Relaxed point defects in Al2BiP (I-42d)

Each is one defect in a periodic cell, named by the atoms that it adds and removes. Nearby atoms may have rearranged, and its site needn't be the most stable one. Unless it was free, the lattice is the bulk crystal's, which may come from another functional.

Sn in place of one Bi atom (Al64Bi31P32Sn, charge -1), relaxed in r2SCAN+rVV10:
128
Lattice="0 -11.8027 -11.6503 -11.8027 0 -11.6503 11.8027 0 -11.6503" pbc="T T T"
Al -1.464 -10.614 -30.605
P 0 -5.906 -29.12
Al -4.714 -10.317 -27.673
Al 1.189 -10.321 -27.678
Al -1.194 -7.384 -27.673
Bi 2.953 -11.799 -26.219
P 0 -8.853 -26.21
P 5.905 -8.852 -26.207
Al -7.398 -10.039 -24.766
Al -1.485 -10.041 -24.76
Al 4.425 -10.039 -24.753
Al -4.424 -7.661 -24.758
Al 1.479 -7.658 -24.757
Al -1.486 -4.12 -24.759
P -8.85 -8.856 -23.288
P -2.954 -8.853 -23.295
P 2.949 -8.849 -23.293
Bi -0.001 -5.891 -23.305
P -2.953 -2.945 -23.289
P 2.94 -2.947 -23.3
Al -10.075 -10.41 -21.92
Al -1.726 -1.392 -21.92
Al -4.144 -10.337 -21.846
Al 1.761 -10.331 -21.842
Al 7.686 -10.334 -21.845
Al -7.669 -7.376 -21.848
Al -1.763 -7.364 -21.85
Al 4.142 -7.364 -21.845
Al -4.133 -4.424 -21.849
Al 1.761 -4.416 -21.837
P -8.85 -11.791 -20.38
P -2.95 -11.801 -20.379
Bi -11.778 -8.872 -20.419
Bi -5.903 -8.852 -20.39
Bi 5.905 -8.855 -20.4
Bi -0.004 -8.849 -20.391
P -8.853 -5.903 -20.382
P -2.95 -5.898 -20.382
P 2.949 -5.898 -20.382
P 8.854 -5.904 -20.382
Bi -0.026 -2.932 -20.419
P -2.953 -0.011 -20.381
Al 1.463 -1.189 -18.955
Al -7.369 -10.623 -18.931
Al -1.467 -10.614 -18.924
Al 4.433 -10.608 -18.931
Al -10.348 -7.099 -18.944
Al -4.431 -7.089 -18.933
Al 1.47 -7.087 -18.93
Al 7.369 -7.092 -18.933
Al -7.373 -4.712 -18.932
Al -1.456 -4.703 -18.944
Al 4.434 -4.71 -18.933
Al -4.434 -1.178 -18.931
Bi 2.945 -8.854 -17.475
Bi 8.856 -8.858 -17.488
Bi -8.851 -8.85 -17.486
Bi -2.951 -8.85 -17.473
P -5.902 -5.901 -17.467
P 0 -5.896 -17.47
P 5.902 -5.901 -17.47
Bi -2.953 -2.952 -17.486
Bi 2.947 -2.944 -17.488
P -5.907 0.001 -17.465
P 0 0 -17.477
P 5.906 0 -17.466
Al -4.703 -10.332 -16.008
Al 1.192 -10.323 -15.998
Al -7.091 -7.385 -16.017
Al -1.179 -7.383 -16.019
Al 4.711 -7.382 -16.021
Al -10.624 -4.418 -16.018
Al -4.712 -4.417 -16.017
Al 1.194 -4.417 -16.022
Al 7.092 -4.419 -16.021
Al -7.1 -1.468 -16.007
Al -1.189 -1.481 -16.028
Al 4.714 -1.484 -16.024
P 5.9 -8.851 -14.559
P -0.006 -8.847 -14.559
Bi -8.853 -5.898 -14.567
Bi -2.951 -5.904 -14.567
Bi 2.948 -5.902 -14.563
Bi 8.853 -5.9 -14.563
P -11.797 -2.953 -14.558
P -5.906 -2.949 -14.556
P -0.001 -2.948 -14.559
P 5.903 -2.949 -14.559
Bi -2.955 -0.004 -14.568
Bi -2.934 -11.778 -14.541
Bi -8.87 -0.023 -14.54
Al -4.41 -7.672 -13.099
Al 1.486 -7.68 -13.108
Al -7.393 -4.13 -13.1
Al -1.479 -4.144 -13.106
Al 4.424 -4.14 -13.108
Al -4.425 -1.762 -13.101
Al 1.485 -1.761 -13.11
Al 7.398 -1.762 -13.116
Al -1.4 -10.082 -13.036
Al -10.402 -1.719 -13.035
Sn 0 -11.801 -11.652
P -2.94 -8.855 -11.65
Bi -5.901 -5.901 -11.664
Bi 0.001 -5.91 -11.654
Bi -5.912 0.001 -11.654
Bi 0 0.001 -11.654
Bi 5.911 0.001 -11.654
Bi 5.902 -5.9 -11.648
P -2.95 -2.953 -11.642
P 2.953 -2.949 -11.644
Al -1.761 -7.386 -10.187
Al -4.141 -4.438 -10.194
Al 1.762 -4.437 -10.199
Al -7.685 -1.468 -10.194
Al -1.762 -1.47 -10.191
Al 4.144 -1.464 -10.195
Bi 0.002 -2.953 -8.74
Bi -5.905 -2.947 -8.75
Bi 5.902 -2.949 -8.74
P 2.949 0.001 -8.729
Al -1.47 -4.715 -7.279
Al -4.434 -1.193 -7.281
Al 1.466 -1.188 -7.274
Bi 2.95 -2.951 -5.822
Bi -2.945 -2.946 -5.825
P 0 0.001 -5.808
Al -1.192 -1.478 -4.348

Sn in place of one Bi atom (Al64Bi31P32Sn, charge +1), relaxed in r2SCAN+rVV10:
128
Lattice="0 -11.8027 -11.6503 -11.8027 0 -11.6503 11.8027 0 -11.6503" pbc="T T T"
Al -1.462 -10.622 -30.599
P 0.012 -11.781 -29.121
Al -4.704 -10.318 -27.676
Al 1.202 -10.308 -27.667
Al -1.179 -7.396 -27.683
Bi -2.938 -11.795 -26.225
Bi 2.962 -11.801 -26.225
P -5.891 -8.852 -26.213
P 0.014 -8.842 -26.207
P 0.037 -2.996 -26.219
Al -7.376 -10.037 -24.765
Al -1.466 -10.037 -24.763
Al 4.429 -10.046 -24.76
Al -4.404 -7.667 -24.763
Al 1.502 -7.665 -24.758
Al -1.468 -4.159 -24.776
Bi -5.885 -11.798 -23.313
Bi 0.014 -11.799 -23.309
P 2.965 -8.856 -23.296
P -2.931 -8.849 -23.3
P 8.846 -8.84 -23.261
Bi 0.024 -5.892 -23.304
Sn 0.067 -0.106 -23.279
Al -10.019 -10.35 -21.94
Al -4.119 -10.331 -21.853
Al -1.734 -7.375 -21.855
Al -1.86 -1.437 -21.945
Al 1.778 -10.339 -21.847
Al 7.635 -10.322 -21.828
Al -7.643 -7.363 -21.843
Al 4.14 -7.368 -21.849
Al -4.151 -4.451 -21.849
Al 1.79 -4.428 -21.845
Bi 0.032 -2.822 -20.473
P -8.82 -11.783 -20.406
P -2.934 -11.801 -20.388
Bi -11.777 -8.898 -20.428
Bi 0.019 -8.855 -20.392
Bi -5.871 -8.841 -20.395
Bi 5.886 -8.84 -20.373
P -8.839 -5.903 -20.385
P -2.925 -5.9 -20.402
P 2.962 -5.899 -20.376
Bi -5.896 -2.96 -20.393
Al -10.309 -7.116 -18.954
Al -1.473 -4.676 -18.974
Al -7.327 -10.609 -18.939
Al -1.443 -10.628 -18.941
Al 4.425 -10.62 -18.922
Al -4.399 -7.09 -18.933
Al 1.477 -7.092 -18.931
Al 7.378 -7.083 -18.931
Al -7.353 -4.724 -18.931
Al 4.45 -4.707 -18.936
Al -4.451 -1.191 -18.927
Al 1.499 -1.122 -18.941
Bi -8.825 -8.865 -17.487
Bi -2.913 -8.863 -17.476
Bi 2.951 -8.856 -17.461
Bi 8.858 -8.86 -17.496
P -11.782 -5.934 -17.489
P -5.871 -5.906 -17.472
P 0.006 -5.867 -17.499
P 5.91 -5.896 -17.469
Bi -8.839 -2.96 -17.477
Bi -2.919 -2.928 -17.489
Bi 2.948 -2.939 -17.506
P -5.916 0.001 -17.452
Al -4.663 -10.321 -15.997
Al 1.177 -10.329 -16.006
Al -7.054 -7.401 -16.031
Al -1.174 -7.378 -16.015
Al 4.723 -7.378 -16.019
Al -10.583 -4.463 -16.035
Al -4.684 -4.423 -16.033
Al 1.194 -4.4 -16.034
Al 7.102 -4.419 -16.022
Al -7.096 -1.496 -15.999
Al -1.162 -1.465 -16.017
Al 4.715 -1.473 -16.04
P -5.874 -8.867 -14.552
Bi -8.814 -5.926 -14.573
Bi -2.928 -5.893 -14.565
Bi 2.952 -5.889 -14.585
Bi 8.861 -5.912 -14.582
P -5.866 -2.954 -14.564
P 0.017 -2.942 -14.559
P 5.893 -2.949 -14.581
P 0.003 -8.879 -14.512
Al -4.401 -7.663 -13.113
Al 1.501 -7.649 -13.112
Al -7.332 -4.168 -13.122
Al -1.463 -4.126 -13.104
Al 4.42 -4.134 -13.118
Al -10.324 -1.843 -13.05
Al -4.397 -1.756 -13.109
Al 1.497 -1.759 -13.108
Al 7.373 -1.772 -13.132
Al -1.465 -10.042 -12.99
P 2.977 -8.825 -11.658
Bi 0.01 -5.9 -11.655
Bi 5.901 -5.904 -11.678
P 8.828 -2.99 -11.678
Bi 5.914 -0.004 -11.661
Bi -5.869 -5.915 -11.644
P -8.786 -2.984 -11.649
P 2.961 -2.951 -11.645
P -2.935 -2.944 -11.643
Al -1.74 -7.36 -10.175
Al -4.111 -4.431 -10.194
Al 1.775 -4.433 -10.197
Al -7.636 -1.469 -10.198
Al -1.744 -1.465 -10.197
Al 4.151 -1.472 -10.201
P -2.935 -5.896 -8.721
Bi -5.878 -2.952 -8.743
Bi 0.012 -2.953 -8.742
P 2.966 -0.006 -8.736
P 8.842 -0.003 -8.744
Al -1.445 -4.716 -7.275
Al -4.402 -1.189 -7.285
Al 1.488 -1.196 -7.288
Bi -2.93 -2.95 -5.823
P -5.855 -0.002 -5.808
P 0.022 -0.01 -5.822
Al -1.128 -1.516 -4.377
Bi -2.854 -0.036 -2.88
Bi 2.909 -0.007 -2.881

Sn in place of one Bi atom (Al64Bi31P32Sn, atomic moments summing to 0.5 μB), relaxed in r2SCAN+rVV10:
128
Lattice="0 -11.8027 -11.6503 -11.8027 0 -11.6503 11.8027 0 -11.6503" pbc="T T T"
Al -1.468 -10.627 -30.603
P -5.912 -11.801 -29.11
P 0.002 -11.797 -29.125
Al -4.707 -10.318 -27.675
Al 1.189 -10.318 -27.672
Al -1.185 -7.39 -27.679
Bi -2.949 -11.8 -26.218
Bi 2.954 -11.799 -26.22
P -5.895 -8.849 -26.214
P 0.004 -8.849 -26.207
P 0.02 -2.957 -26.193
Al -7.381 -10.033 -24.767
Al -1.479 -10.038 -24.759
Al 4.424 -10.039 -24.757
Al -4.414 -7.664 -24.758
Al 1.486 -7.663 -24.755
Al -1.479 -4.146 -24.766
Bi -5.902 -11.796 -23.305
Bi 0.004 -11.799 -23.305
Bi 5.91 -11.8 -23.31
P -2.946 -8.85 -23.293
P 2.955 -8.851 -23.293
P 8.837 -8.828 -23.281
Bi 0.008 -5.896 -23.301
P 2.977 -2.968 -23.281
Al -10.022 -10.355 -21.937
Al -1.779 -1.435 -21.94
Al -4.135 -10.331 -21.846
Al 1.767 -10.333 -21.844
Al 7.66 -10.325 -21.841
Al -7.652 -7.357 -21.843
Al -1.754 -7.368 -21.847
Al 4.139 -7.366 -21.843
Al -4.142 -4.435 -21.846
Al 1.768 -4.43 -21.831
P -8.844 -11.783 -20.399
P -2.945 -11.798 -20.381
P 2.956 -11.801 -20.383
Bi -11.787 -8.892 -20.429
Bi 0.005 -8.851 -20.39
Bi -5.893 -8.843 -20.391
Bi 5.896 -8.847 -20.386
P -2.941 -5.896 -20.387
P 2.955 -5.902 -20.373
Bi -0.005 -2.895 -20.434
Al -10.329 -7.106 -18.951
Al -1.465 -4.686 -18.953
Al 1.475 -1.163 -18.951
Al -7.356 -10.612 -18.934
Al -1.46 -10.615 -18.929
Al 4.429 -10.61 -18.926
Al -4.422 -7.084 -18.931
Al 1.47 -7.089 -18.926
Al 7.373 -7.087 -18.931
Al -7.369 -4.71 -18.929
Al 4.439 -4.708 -18.93
Al -4.439 -1.181 -18.936
P -5.882 -11.797 -17.46
P 0.007 -11.8 -17.462
Bi -8.847 -8.855 -17.484
Bi 2.948 -8.852 -17.466
Bi 8.859 -8.859 -17.494
Bi -2.938 -8.847 -17.475
P -11.793 -5.915 -17.478
P -5.895 -5.898 -17.468
P 0 -5.881 -17.481
P 5.907 -5.897 -17.468
Bi -2.947 -2.938 -17.486
Bi 2.949 -2.936 -17.495
Al -4.686 -10.32 -16.002
Al 1.178 -10.313 -16.001
Al -7.082 -7.386 -16.024
Al -1.183 -7.369 -16.018
Al 4.717 -7.378 -16.02
Al -10.607 -4.429 -16.018
Al -4.71 -4.409 -16.024
Al 1.192 -4.404 -16.028
Al 7.097 -4.417 -16.019
Al -7.105 -1.475 -15.999
Al -1.183 -1.475 -16.022
Al 4.714 -1.476 -16.028
P -5.894 -8.852 -14.556
Bi -8.842 -5.908 -14.566
Bi -2.95 -5.889 -14.568
Bi 2.954 -5.887 -14.576
Bi 8.856 -5.909 -14.574
P -5.897 -2.944 -14.555
P 0.003 -2.944 -14.558
P 5.902 -2.944 -14.567
Bi -2.897 -11.793 -14.532
P -0.007 -8.844 -14.539
Al -4.419 -7.651 -13.11
Al 1.491 -7.649 -13.114
Al -7.371 -4.144 -13.108
Al -1.478 -4.132 -13.105
Al 4.424 -4.13 -13.112
Al -4.416 -1.756 -13.102
Al 1.486 -1.758 -13.109
Al 7.389 -1.76 -13.122
Al -1.446 -10.026 -13.014
Al -10.349 -1.776 -13.017
P 2.974 -8.821 -11.657
Bi 0.001 -5.897 -11.652
Bi 5.906 -5.896 -11.663
P 8.837 -2.972 -11.662
Bi -5.895 -5.898 -11.649
P -2.947 -2.945 -11.641
P 2.955 -2.945 -11.645
Sn -11.791 -0.003 -11.648
Al -1.757 -7.365 -10.18
Al -4.13 -4.43 -10.191
Al 1.765 -4.427 -10.198
Al -7.655 -1.468 -10.187
Al -1.758 -1.464 -10.192
Al 4.146 -1.464 -10.198
P 8.851 -0.009 -8.751
P -2.944 -5.893 -8.722
P 2.952 -5.896 -8.734
Bi 5.901 -2.951 -8.741
Bi -5.89 -2.948 -8.736
Bi 0.004 -2.946 -8.739
Al -1.46 -4.708 -7.274
Al -4.419 -1.186 -7.275
Al 1.474 -1.183 -7.28
Bi -2.936 -2.943 -5.816
Bi 2.951 -2.947 -5.822
Al -1.163 -1.485 -4.353
Bi 2.909 -0.004 -2.878
